Relaxed structures from a DFT study of an adlayer of Me-amd on Co/Si-terminated CoSi2(110)

They can include metastable forms and reference structures, such as a clean host or a free molecule. Learned potentials proposed many of the starting structures, and made any amorphous part.

A slab (C4Co30H9N2Si60), relaxed in rev-vdW-DF2 with the first 54 atoms held:
105
Lattice="11.3475 0 0 -3.7825 10.6985 0 0 0 25" pbc="T T F"
Co 0 0 6
Si 6.935 0.446 6
Si 9.456 1.337 6
Co 5.043 1.783 6
Si 0.63 2.229 6
Si 3.152 3.12 6
Co -1.261 3.566 6
Si 5.674 4.012 6
Si 8.195 4.904 6
Co 3.783 5.349 6
Si -0.63 5.795 6
Si 1.891 6.687 6
Co -2.522 7.132 6
Si 4.413 7.578 6
Si 6.935 8.47 6
Co 2.522 8.915 6
Si -1.891 9.361 6
Si 0.63 10.253 6
Si 1.261 0.446 7.891
Co 8.195 0.892 7.891
Si 3.783 1.337 7.891
Si 6.304 2.229 7.891
Co 1.891 2.675 7.891
Si 8.826 3.12 7.891
Si 0 4.012 7.891
Co 6.935 4.458 7.891
Si 2.522 4.904 7.891
Si 5.043 5.795 7.891
Co 0.63 6.241 7.891
Si 7.565 6.687 7.891
Si -1.261 7.578 7.891
Co 5.674 8.024 7.891
Si 1.261 8.47 7.891
Si 3.782 9.361 7.891
Co -0.63 9.807 7.891
Si 6.304 10.253 7.891
Co 0 0 9.783
Si 6.935 0.446 9.783
Si 9.456 1.337 9.783
Co 5.043 1.783 9.783
Si 0.63 2.229 9.783
Si 3.152 3.12 9.783
Co -1.261 3.566 9.783
Si 5.674 4.012 9.783
Si 8.195 4.904 9.783
Co 3.783 5.349 9.783
Si -0.63 5.795 9.783
Si 1.891 6.687 9.783
Co -2.522 7.132 9.783
Si 4.413 7.578 9.783
Si 6.935 8.47 9.783
Co 2.522 8.915 9.783
Si -1.891 9.361 9.783
Si 0.63 10.253 9.783
Co 8.234 0.871 11.608
Co 6.926 4.462 11.619
Co 5.659 8.039 11.603
Co -0.646 9.813 11.608
Si 3.809 1.31 11.694
Si 6.334 2.211 11.681
Si 8.809 3.11 11.658
Si -0.007 4.033 11.689
Si 2.518 4.912 11.683
Si 5.047 5.811 11.675
Co 0.634 6.263 11.66
Si 7.558 6.698 11.684
Si -1.283 7.586 11.691
Si 1.264 8.506 11.704
Si 3.768 9.368 11.705
Si 1.227 0.416 11.758
Co 1.867 2.658 11.787
Si 6.358 10.256 11.759
Si 3.363 3.149 13.399
Co 10.018 3.575 13.492
Si 8.155 4.937 13.543
Co 3.822 5.373 13.529
Si -0.706 5.797 13.501
Si 1.953 6.737 13.493
Si 6.818 8.393 13.538
Si -1.791 9.353 13.547
Si 7.092 0.477 13.594
Si 9.417 1.333 13.572
Co 5.129 1.726 13.556
Si 0.527 2.175 13.621
Si 5.742 4.01 13.574
Co 8.783 7.178 13.565
Si 4.433 7.63 13.575
Co 2.512 8.986 13.577
Si 0.55 10.232 13.578
Co 7.59 10.618 13.729
H 1.303 4.369 15.221
N 0.998 2.307 15.386
N 0.261 0.137 15.654
C 1.362 3.591 15.991
C 0.766 1.233 16.188
H 6.501 9.305 16.176
H 2.394 3.586 16.379
H -3.139 8.914 16.463
C 7.456 9.72 16.524
H 0.665 3.87 16.796
H 7.33 10.02 17.573
C 1.097 1.339 17.655
H 1.863 2.1 17.83
H 1.479 0.385 18.035
H 0.209 1.612 18.247

A slab (C4Co30H9N2Si60), relaxed in rev-vdW-DF2 with the first 54 atoms held:
105
Lattice="11.3475 0 0 -3.7825 10.6985 0 0 0 25" pbc="T T F"
Co 0 0 6
Si 6.935 0.446 6
Si 9.456 1.337 6
Co 5.043 1.783 6
Si 0.63 2.229 6
Si 3.152 3.12 6
Co -1.261 3.566 6
Si 5.674 4.012 6
Si 8.195 4.904 6
Co 3.783 5.349 6
Si -0.63 5.795 6
Si 1.891 6.687 6
Co -2.522 7.132 6
Si 4.413 7.578 6
Si 6.935 8.47 6
Co 2.522 8.915 6
Si -1.891 9.361 6
Si 0.63 10.253 6
Si 1.261 0.446 7.891
Co 8.195 0.892 7.891
Si 3.783 1.337 7.891
Si 6.304 2.229 7.891
Co 1.891 2.675 7.891
Si 8.826 3.12 7.891
Si 0 4.012 7.891
Co 6.935 4.458 7.891
Si 2.522 4.904 7.891
Si 5.043 5.795 7.891
Co 0.63 6.241 7.891
Si 7.565 6.687 7.891
Si -1.261 7.578 7.891
Co 5.674 8.024 7.891
Si 1.261 8.47 7.891
Si 3.782 9.361 7.891
Co -0.63 9.807 7.891
Si 6.304 10.253 7.891
Co 0 0 9.783
Si 6.935 0.446 9.783
Si 9.456 1.337 9.783
Co 5.043 1.783 9.783
Si 0.63 2.229 9.783
Si 3.152 3.12 9.783
Co -1.261 3.566 9.783
Si 5.674 4.012 9.783
Si 8.195 4.904 9.783
Co 3.783 5.349 9.783
Si -0.63 5.795 9.783
Si 1.891 6.687 9.783
Co -2.522 7.132 9.783
Si 4.413 7.578 9.783
Si 6.935 8.47 9.783
Co 2.522 8.915 9.783
Si -1.891 9.361 9.783
Si 0.63 10.253 9.783
Co 8.233 0.871 11.608
Co 6.926 4.462 11.619
Co 5.659 8.039 11.602
Co -0.646 9.813 11.609
Si 3.808 1.31 11.694
Si 6.333 2.211 11.681
Si 8.809 3.11 11.658
Si -0.007 4.033 11.689
Si 2.518 4.912 11.683
Si 5.046 5.811 11.675
Co 0.634 6.263 11.66
Si 7.558 6.699 11.684
Si -1.283 7.586 11.692
Si 1.264 8.506 11.704
Si 3.768 9.368 11.705
Si 1.227 0.416 11.758
Co 1.867 2.658 11.787
Si 6.358 10.256 11.759
Si 3.362 3.149 13.4
Co 10.017 3.575 13.491
Si 8.154 4.937 13.543
Co 3.821 5.374 13.529
Si -0.706 5.797 13.501
Si 1.952 6.737 13.493
Si 6.818 8.393 13.537
Si -1.793 9.354 13.547
Si 7.091 0.477 13.594
Si 9.416 1.334 13.571
Co 5.128 1.727 13.555
Si 0.527 2.175 13.621
Si 5.741 4.01 13.574
Co 8.783 7.179 13.565
Si 4.433 7.63 13.575
Co 2.512 8.986 13.577
Si 0.55 10.232 13.578
Co 7.589 10.619 13.728
H 1.306 4.369 15.219
N 0.989 2.308 15.388
N 0.249 0.139 15.655
C 1.354 3.593 15.992
C 0.748 1.237 16.191
H 6.478 9.315 16.173
H 2.381 3.584 16.391
H 8.182 8.913 16.46
C 7.435 9.724 16.523
H 0.649 3.878 16.789
H 7.311 10.022 17.572
C 1.063 1.347 17.661
H 1.824 2.112 17.844
H 1.443 0.395 18.048
H 0.167 1.619 18.242

A slab (C4Co30H9N2Si60), relaxed in rev-vdW-DF2 with the first 54 atoms held:
105
Lattice="11.3475 0 0 -3.7825 10.6985 0 0 0 25" pbc="T T F"
Co 0 0 6
Si 6.935 0.446 6
Si 9.456 1.337 6
Co 5.043 1.783 6
Si 0.63 2.229 6
Si 3.152 3.12 6
Co -1.261 3.566 6
Si 5.674 4.012 6
Si 8.195 4.904 6
Co 3.783 5.349 6
Si -0.63 5.795 6
Si 1.891 6.687 6
Co -2.522 7.132 6
Si 4.413 7.578 6
Si 6.935 8.47 6
Co 2.522 8.915 6
Si -1.891 9.361 6
Si 0.63 10.253 6
Si 1.261 0.446 7.891
Co 8.195 0.892 7.891
Si 3.783 1.337 7.891
Si 6.304 2.229 7.891
Co 1.891 2.675 7.891
Si 8.826 3.12 7.891
Si 0 4.012 7.891
Co 6.935 4.458 7.891
Si 2.522 4.904 7.891
Si 5.043 5.795 7.891
Co 0.63 6.241 7.891
Si 7.565 6.687 7.891
Si -1.261 7.578 7.891
Co 5.674 8.024 7.891
Si 1.261 8.47 7.891
Si 3.782 9.361 7.891
Co -0.63 9.807 7.891
Si 6.304 10.253 7.891
Co 0 0 9.783
Si 6.935 0.446 9.783
Si 9.456 1.337 9.783
Co 5.043 1.783 9.783
Si 0.63 2.229 9.783
Si 3.152 3.12 9.783
Co -1.261 3.566 9.783
Si 5.674 4.012 9.783
Si 8.195 4.904 9.783
Co 3.783 5.349 9.783
Si -0.63 5.795 9.783
Si 1.891 6.687 9.783
Co -2.522 7.132 9.783
Si 4.413 7.578 9.783
Si 6.935 8.47 9.783
Co 2.522 8.915 9.783
Si -1.891 9.361 9.783
Si 0.63 10.253 9.783
Co 8.204 0.915 11.622
Co 6.934 4.458 11.601
Co 0.624 6.23 11.616
Co 5.675 8.021 11.613
Si 1.264 0.425 11.69
Si 3.789 1.322 11.683
Si 6.313 2.237 11.684
Si 2.518 4.929 11.69
Si 5.046 5.795 11.686
Si 7.574 6.689 11.688
Si -1.27 7.564 11.689
Si 1.29 8.451 11.703
Si 3.783 9.372 11.688
Co -0.617 9.791 11.656
Si 6.287 10.247 11.658
Co 1.86 2.667 11.78
Si 8.859 3.144 11.752
Si -0.048 4.014 11.761
Si 3.328 3.204 13.395
Co 5.094 1.79 13.537
Si 8.081 4.909 13.527
Si -0.568 5.869 13.541
Si 4.492 7.621 13.549
Si -1.944 9.33 13.502
Si 0.693 10.261 13.489
Co 7.511 10.649 13.497
Si 7.002 0.444 13.571
Si 9.416 1.307 13.561
Si 0.519 2.201 13.616
Si 5.735 4.055 13.595
Co 3.801 5.403 13.553
Si 1.853 6.668 13.569
Co 8.83 7.092 13.567
Si 6.914 8.418 13.557
Co 2.559 8.899 13.566
Co 10.047 3.63 13.724
H 2.488 0.975 15.247
N 0.971 2.411 15.38
N -0.974 3.626 15.648
C 2.058 1.647 15.999
H 8.395 4.105 16.129
C 0.121 3.111 16.176
H 2.868 2.3 16.364
C 9.401 4.264 16.536
H -1.777 5.355 16.585
H 1.687 1.022 16.828
C 0.469 3.281 17.632
H 9.422 3.846 17.552
H 1.554 3.257 17.776
H 0.099 4.24 18.009
H 0.031 2.479 18.247

A slab (C4Co30H9N2Si60), relaxed in rev-vdW-DF2 with the first 54 atoms held:
105
Lattice="11.3475 0 0 -3.7825 10.6985 0 0 0 25" pbc="T T F"
Co 0 0 6
Si 6.935 0.446 6
Si 9.456 1.337 6
Co 5.043 1.783 6
Si 0.63 2.229 6
Si 3.152 3.12 6
Co -1.261 3.566 6
Si 5.674 4.012 6
Si 8.195 4.904 6
Co 3.783 5.349 6
Si -0.63 5.795 6
Si 1.891 6.687 6
Co -2.522 7.132 6
Si 4.413 7.578 6
Si 6.935 8.47 6
Co 2.522 8.915 6
Si -1.891 9.361 6
Si 0.63 10.253 6
Si 1.261 0.446 7.891
Co 8.195 0.892 7.891
Si 3.783 1.337 7.891
Si 6.304 2.229 7.891
Co 1.891 2.675 7.891
Si 8.826 3.12 7.891
Si 0 4.012 7.891
Co 6.935 4.458 7.891
Si 2.522 4.904 7.891
Si 5.043 5.795 7.891
Co 0.63 6.241 7.891
Si 7.565 6.687 7.891
Si -1.261 7.578 7.891
Co 5.674 8.024 7.891
Si 1.261 8.47 7.891
Si 3.782 9.361 7.891
Co -0.63 9.807 7.891
Si 6.304 10.253 7.891
Co 0 0 9.783
Si 6.935 0.446 9.783
Si 9.456 1.337 9.783
Co 5.043 1.783 9.783
Si 0.63 2.229 9.783
Si 3.152 3.12 9.783
Co -1.261 3.566 9.783
Si 5.674 4.012 9.783
Si 8.195 4.904 9.783
Co 3.783 5.349 9.783
Si -0.63 5.795 9.783
Si 1.891 6.687 9.783
Co -2.522 7.132 9.783
Si 4.413 7.578 9.783
Si 6.935 8.47 9.783
Co 2.522 8.915 9.783
Si -1.891 9.361 9.783
Si 0.63 10.253 9.783
Co 8.195 0.892 11.601
Co 1.886 2.663 11.616
Co 6.936 4.455 11.613
Co 5.682 8.047 11.621
Si 3.779 1.363 11.69
Si 6.307 2.228 11.686
Si 8.835 3.123 11.688
Si -0.009 3.998 11.689
Si 2.551 4.885 11.703
Si 5.044 5.806 11.688
Co 0.644 6.225 11.656
Si 7.548 6.681 11.658
Si -1.258 7.558 11.69
Si 1.268 8.455 11.683
Si 3.792 9.369 11.684
Si 1.213 0.448 11.76
Co -0.661 9.799 11.781
Si 6.338 10.276 11.751
Si 0.806 10.336 13.396
Si 9.342 1.342 13.527
Si 0.692 2.301 13.542
Si 5.754 4.054 13.55
Si -0.684 5.763 13.502
Si 1.955 6.695 13.488
Co 8.772 7.082 13.497
Co 2.573 8.922 13.537
Si 6.996 0.489 13.595
Co 5.062 1.837 13.553
Si 3.116 3.103 13.567
Co 10.091 3.525 13.567
Si 8.176 4.851 13.557
Co 3.821 5.333 13.566
Si 4.482 7.577 13.572
Si 6.893 8.438 13.561
Si -2.004 9.335 13.617
Co 11.308 0.063 13.722
H -0.023 8.123 15.234
N -1.559 9.536 15.383
N 0.277 0.048 15.647
C -0.468 8.773 15.996
H 9.629 0.407 16.157
C -2.419 10.223 16.182
H 0.331 9.43 16.38
C 10.631 0.674 16.519
H 10.715 1.774 16.476
H -0.836 8.125 16.808
H 10.711 0.344 17.563
C -2.092 10.363 17.647
H -1.014 10.28 17.817
H 1.365 0.64 18.024
H -2.587 9.581 18.245

A slab (C4Co30H9N2Si60), relaxed in rev-vdW-DF2 with the first 54 atoms held:
105
Lattice="11.3475 0 0 -3.7825 10.6985 0 0 0 25" pbc="T T F"
Co 0 0 6
Si 6.935 0.446 6
Si 9.456 1.337 6
Co 5.043 1.783 6
Si 0.63 2.229 6
Si 3.152 3.12 6
Co -1.261 3.566 6
Si 5.674 4.012 6
Si 8.195 4.904 6
Co 3.783 5.349 6
Si -0.63 5.795 6
Si 1.891 6.687 6
Co -2.522 7.132 6
Si 4.413 7.578 6
Si 6.935 8.47 6
Co 2.522 8.915 6
Si -1.891 9.361 6
Si 0.63 10.253 6
Si 1.261 0.446 7.891
Co 8.195 0.892 7.891
Si 3.783 1.337 7.891
Si 6.304 2.229 7.891
Co 1.891 2.675 7.891
Si 8.826 3.12 7.891
Si 0 4.012 7.891
Co 6.935 4.458 7.891
Si 2.522 4.904 7.891
Si 5.043 5.795 7.891
Co 0.63 6.241 7.891
Si 7.565 6.687 7.891
Si -1.261 7.578 7.891
Co 5.674 8.024 7.891
Si 1.261 8.47 7.891
Si 3.782 9.361 7.891
Co -0.63 9.807 7.891
Si 6.304 10.253 7.891
Co 0 0 9.783
Si 6.935 0.446 9.783
Si 9.456 1.337 9.783
Co 5.043 1.783 9.783
Si 0.63 2.229 9.783
Si 3.152 3.12 9.783
Co -1.261 3.566 9.783
Si 5.674 4.012 9.783
Si 8.195 4.904 9.783
Co 3.783 5.349 9.783
Si -0.63 5.795 9.783
Si 1.891 6.687 9.783
Co -2.522 7.132 9.783
Si 4.413 7.578 9.783
Si 6.935 8.47 9.783
Co 2.522 8.915 9.783
Si -1.891 9.361 9.783
Si 0.63 10.253 9.783
Co 8.189 0.9 11.611
Co 1.883 2.675 11.643
Co 6.947 4.466 11.626
Co 0.637 6.234 11.609
Si 1.23 0.477 11.666
Si 3.796 1.36 11.689
Si 6.299 2.243 11.7
Si 8.836 3.129 11.689
Si -0.017 4.007 11.688
Si 2.529 4.903 11.705
Si 5.031 5.756 11.695
Si 7.619 6.644 11.692
Si -1.259 7.561 11.706
Co 5.675 8.009 11.709
Si 1.285 8.448 11.694
Si 3.771 9.383 11.687
Co -0.628 9.797 11.722
Si 6.302 10.285 11.693
Si 6.965 8.433 13.391
Si 9.408 1.356 13.539
Si 0.616 2.195 13.535
Si 3.107 3.079 13.53
Co 10.076 3.57 13.55
Si -0.574 5.763 13.522
Si 4.307 7.504 13.46
Si -1.858 9.519 13.541
Si 0.74 10.333 13.47
Si 6.996 0.477 13.578
Co 5.058 1.842 13.575
Si 5.763 4.072 13.58
Si 8.161 4.908 13.564
Co 3.776 5.3 13.589
Si 1.834 6.652 13.578
Co 2.533 8.917 13.558
Co 7.574 10.669 13.621
Co -2.509 7.156 13.701
N 7.089 9.126 15.042
N -1.874 8.484 15.074
C 8.138 8.105 15.359
H 0.167 8.451 15.564
H 5.33 10.086 15.628
C -0.8 8.293 16.058
C 6.129 9.493 16.09
H 6.871 6.78 16.468
H -0.812 7.276 16.47
H 8.593 6.428 16.628
C 7.862 7.242 16.561
H 5.67 8.609 16.56
H -0.917 9.03 16.871
H 6.623 10.105 16.861
H 7.891 7.825 17.5

A slab (C8Co30H18N4Si60), relaxed in rev-vdW-DF2 with the first 54 atoms held:
120
Lattice="11.3475 0 0 -3.7825 10.6985 0 0 0 25" pbc="T T F"
Co 0 0 6
Si 6.935 0.446 6
Si 9.456 1.337 6
Co 5.043 1.783 6
Si 0.63 2.229 6
Si 3.152 3.12 6
Co -1.261 3.566 6
Si 5.674 4.012 6
Si 8.195 4.904 6
Co 3.783 5.349 6
Si -0.63 5.795 6
Si 1.891 6.687 6
Co -2.522 7.132 6
Si 4.413 7.578 6
Si 6.935 8.47 6
Co 2.522 8.915 6
Si -1.891 9.361 6
Si 0.63 10.253 6
Si 1.261 0.446 7.891
Co 8.195 0.892 7.891
Si 3.783 1.337 7.891
Si 6.304 2.229 7.891
Co 1.891 2.675 7.891
Si 8.826 3.12 7.891
Si 0 4.012 7.891
Co 6.935 4.458 7.891
Si 2.522 4.904 7.891
Si 5.043 5.795 7.891
Co 0.63 6.241 7.891
Si 7.565 6.687 7.891
Si -1.261 7.578 7.891
Co 5.674 8.024 7.891
Si 1.261 8.47 7.891
Si 3.782 9.361 7.891
Co -0.63 9.807 7.891
Si 6.304 10.253 7.891
Co 0 0 9.783
Si 6.935 0.446 9.783
Si 9.456 1.337 9.783
Co 5.043 1.783 9.783
Si 0.63 2.229 9.783
Si 3.152 3.12 9.783
Co -1.261 3.566 9.783
Si 5.674 4.012 9.783
Si 8.195 4.904 9.783
Co 3.783 5.349 9.783
Si -0.63 5.795 9.783
Si 1.891 6.687 9.783
Co -2.522 7.132 9.783
Si 4.413 7.578 9.783
Si 6.935 8.47 9.783
Co 2.522 8.915 9.783
Si -1.891 9.361 9.783
Si 0.63 10.253 9.783
Co 8.212 0.912 11.606
Co 6.935 4.458 11.58
Co 5.657 8.004 11.605
Co -0.631 9.807 11.63
Si 1.253 0.434 11.693
Si 3.8 1.317 11.675
Si 6.324 2.231 11.67
Si 8.85 3.136 11.734
Si -0.029 3.99 11.732
Si 2.551 4.925 11.731
Si 5.019 5.78 11.734
Si 7.545 6.686 11.67
Si -1.279 7.598 11.676
Si 1.269 8.482 11.693
Si 3.799 9.384 11.653
Si 6.288 10.231 11.654
Co 1.874 2.673 11.78
Co 0.647 6.243 11.781
Si 3.342 3.166 13.382
Si -0.819 5.751 13.383
Co 5.109 1.782 13.536
Si 5.803 3.993 13.546
Si 8.066 4.924 13.546
Co 8.761 7.134 13.537
Co 2.579 8.974 13.503
Si -1.931 9.35 13.49
Si 0.67 10.265 13.489
Co 7.508 10.641 13.504
Si 7.029 0.484 13.575
Si 9.408 1.268 13.551
Si 0.521 2.199 13.605
Si 2.002 6.717 13.604
Si 4.462 7.649 13.55
Si 6.841 8.432 13.576
Co 10.024 3.575 13.694
Co 3.845 5.342 13.694
H 2.567 1.077 15.224
H -0.052 7.832 15.214
N 0.939 2.382 15.391
N 1.592 6.55 15.394
N -1.069 3.495 15.637
N 3.599 5.435 15.639
C 2.047 1.646 16.003
C 0.485 7.291 16.002
H 8.243 3.556 16.105
H 5.635 5.414 16.114
C 0.007 2.967 16.191
C 2.533 5.98 16.195
H 4.812 3.868 16.372
H 9.101 5.076 16.406
H 2.786 2.323 16.465
C 9.188 3.977 16.479
C 4.699 4.962 16.474
H -0.241 6.618 16.49
H 0.842 8.039 16.728
H 1.691 0.922 16.755
H 9.289 3.691 17.535
H 4.587 5.216 17.536
C 0.237 2.965 17.683
C 2.329 6.029 17.69
H 1.306 2.922 17.914
H 1.267 6.106 17.942
H -0.174 3.866 18.149
H 2.839 6.905 18.125
H -0.24 2.089 18.154
H 2.726 5.131 18.177

A slab (C8Co30H18N4Si60), relaxed in rev-vdW-DF2 with the first 54 atoms held:
120
Lattice="11.3475 0 0 -3.7825 10.6985 0 0 0 25" pbc="T T F"
Co 0 0 6
Si 6.935 0.446 6
Si 9.456 1.337 6
Co 5.043 1.783 6
Si 0.63 2.229 6
Si 3.152 3.12 6
Co -1.261 3.566 6
Si 5.674 4.012 6
Si 8.195 4.904 6
Co 3.783 5.349 6
Si -0.63 5.795 6
Si 1.891 6.687 6
Co -2.522 7.132 6
Si 4.413 7.578 6
Si 6.935 8.47 6
Co 2.522 8.915 6
Si -1.891 9.361 6
Si 0.63 10.253 6
Si 1.261 0.446 7.891
Co 8.195 0.892 7.891
Si 3.783 1.337 7.891
Si 6.304 2.229 7.891
Co 1.891 2.675 7.891
Si 8.826 3.12 7.891
Si 0 4.012 7.891
Co 6.935 4.458 7.891
Si 2.522 4.904 7.891
Si 5.043 5.795 7.891
Co 0.63 6.241 7.891
Si 7.565 6.687 7.891
Si -1.261 7.578 7.891
Co 5.674 8.024 7.891
Si 1.261 8.47 7.891
Si 3.782 9.361 7.891
Co -0.63 9.807 7.891
Si 6.304 10.253 7.891
Co 0 0 9.783
Si 6.935 0.446 9.783
Si 9.456 1.337 9.783
Co 5.043 1.783 9.783
Si 0.63 2.229 9.783
Si 3.152 3.12 9.783
Co -1.261 3.566 9.783
Si 5.674 4.012 9.783
Si 8.195 4.904 9.783
Co 3.783 5.349 9.783
Si -0.63 5.795 9.783
Si 1.891 6.687 9.783
Co -2.522 7.132 9.783
Si 4.413 7.578 9.783
Si 6.935 8.47 9.783
Co 2.522 8.915 9.783
Si -1.891 9.361 9.783
Si 0.63 10.253 9.783
Co 8.212 0.912 11.606
Co 6.935 4.458 11.58
Co 5.657 8.003 11.606
Co -0.63 9.807 11.631
Si 1.252 0.434 11.693
Si 3.801 1.317 11.675
Si 6.324 2.231 11.67
Si 8.85 3.136 11.734
Si -0.029 3.99 11.732
Si 2.55 4.925 11.731
Si 5.019 5.779 11.734
Si 7.545 6.685 11.67
Si -1.279 7.598 11.675
Si 1.269 8.482 11.693
Si 3.799 9.384 11.653
Si 6.288 10.23 11.653
Co 1.874 2.672 11.78
Co 0.647 6.243 11.78
Si 3.341 3.164 13.382
Si -0.819 5.752 13.382
Co 5.109 1.783 13.536
Si 5.803 3.993 13.546
Si 8.066 4.923 13.546
Co 8.761 7.133 13.537
Co 2.58 8.974 13.503
Si -1.933 9.349 13.488
Si 0.673 10.266 13.488
Co 7.507 10.641 13.503
Si 7.029 0.484 13.575
Si 9.407 1.269 13.551
Si 0.521 2.198 13.604
Si 2.002 6.717 13.604
Si 4.462 7.647 13.55
Si 6.841 8.432 13.575
Co 10.026 3.575 13.695
Co 3.843 5.34 13.695
H 2.564 1.07 15.219
H -0.049 7.839 15.21
N 0.938 2.377 15.391
N 1.59 6.55 15.393
N -1.064 3.499 15.638
N 3.589 5.423 15.639
C 2.043 1.634 16.002
C 0.485 7.297 15.999
H 8.25 3.557 16.119
H 5.622 5.397 16.131
C 0.009 2.964 16.191
C 2.525 5.973 16.194
H 4.797 3.845 16.354
H 9.103 5.087 16.384
H 2.783 2.308 16.469
C 9.196 3.99 16.478
C 4.683 4.937 16.474
H -0.243 6.629 16.49
H 1.684 0.906 16.747
H 0.846 8.046 16.724
H 9.307 3.726 17.539
H 4.561 5.17 17.541
C 0.234 2.953 17.684
C 2.319 6.018 17.689
H 1.301 2.886 17.92
H 1.258 6.114 17.939
H 2.845 6.882 18.129
H -0.265 2.088 18.151
H -0.159 3.862 18.152
H 2.697 5.111 18.172

A slab (C8Co30H18N4Si60), relaxed in rev-vdW-DF2 with the first 54 atoms held:
120
Lattice="11.3475 0 0 -3.7825 10.6985 0 0 0 25" pbc="T T F"
Co 0 0 6
Si 6.935 0.446 6
Si 9.456 1.337 6
Co 5.043 1.783 6
Si 0.63 2.229 6
Si 3.152 3.12 6
Co -1.261 3.566 6
Si 5.674 4.012 6
Si 8.195 4.904 6
Co 3.783 5.349 6
Si -0.63 5.795 6
Si 1.891 6.687 6
Co -2.522 7.132 6
Si 4.413 7.578 6
Si 6.935 8.47 6
Co 2.522 8.915 6
Si -1.891 9.361 6
Si 0.63 10.253 6
Si 1.261 0.446 7.891
Co 8.195 0.892 7.891
Si 3.783 1.337 7.891
Si 6.304 2.229 7.891
Co 1.891 2.675 7.891
Si 8.826 3.12 7.891
Si 0 4.012 7.891
Co 6.935 4.458 7.891
Si 2.522 4.904 7.891
Si 5.043 5.795 7.891
Co 0.63 6.241 7.891
Si 7.565 6.687 7.891
Si -1.261 7.578 7.891
Co 5.674 8.024 7.891
Si 1.261 8.47 7.891
Si 3.782 9.361 7.891
Co -0.63 9.807 7.891
Si 6.304 10.253 7.891
Co 0 0 9.783
Si 6.935 0.446 9.783
Si 9.456 1.337 9.783
Co 5.043 1.783 9.783
Si 0.63 2.229 9.783
Si 3.152 3.12 9.783
Co -1.261 3.566 9.783
Si 5.674 4.012 9.783
Si 8.195 4.904 9.783
Co 3.783 5.349 9.783
Si -0.63 5.795 9.783
Si 1.891 6.687 9.783
Co -2.522 7.132 9.783
Si 4.413 7.578 9.783
Si 6.935 8.47 9.783
Co 2.522 8.915 9.783
Si -1.891 9.361 9.783
Si 0.63 10.253 9.783
Co 1.89 2.702 11.623
Co 6.924 4.481 11.6
Co 0.621 6.263 11.592
Co 5.693 8.016 11.613
Si 1.275 0.471 11.666
Si 3.758 1.347 11.653
Si 6.3 2.269 11.663
Si 8.816 3.151 11.665
Si -0.001 4.036 11.671
Si 2.526 4.938 11.691
Si 5.028 5.803 11.693
Si 1.321 8.452 11.733
Si 3.779 9.325 11.737
Si 6.301 10.227 11.661
Co 8.165 0.888 11.758
Si 7.608 6.707 11.752
Si -1.297 7.542 11.757
Co -0.636 9.776 11.773
Si 9.62 1.424 13.382
Si 0.799 10.3 13.392
Co 0.006 0.006 13.486
Co 5.025 1.822 13.482
Si 3.151 3.169 13.507
Co -1.259 3.633 13.533
Si 5.672 4.051 13.544
Si 8.116 4.84 13.5
Si 1.809 6.626 13.543
Si 6.913 0.43 13.634
Si 0.654 2.256 13.551
Co 3.772 5.408 13.571
Si -0.514 5.81 13.556
Si 4.563 7.572 13.564
Si 6.899 8.482 13.581
Si -1.95 9.291 13.631
Co 8.837 7.061 13.717
Co 2.576 8.866 13.709
H 2.628 0.756 15.288
H 7.603 2.594 15.324
N 7.332 0.523 15.422
N -1.459 9.388 15.405
N -2.274 7.243 15.654
N 2.801 9.045 15.653
C -1.071 10.654 16.032
C 7.695 1.789 16.063
H 1.542 7.443 16.122
H 7.693 5.761 16.162
C -1.725 8.313 16.195
C 3.319 10.13 16.198
H 8.738 1.786 16.423
H 9.386 5.297 16.429
H -0.025 10.637 16.387
C 8.667 6.133 16.511
H 3.245 7.154 16.512
C 2.449 7.921 16.518
H 2.042 0.214 16.869
H 7.015 2.026 16.897
H 8.564 6.419 17.567
H 2.249 8.226 17.555
C -1.364 8.383 17.659
C 3.676 10.199 17.663
H 8.253 0.234 17.835
H -0.561 9.108 17.827
H -1.019 7.407 18.019
H 4.031 9.226 18.019
H -2.225 8.689 18.275
H 2.811 10.493 18.28
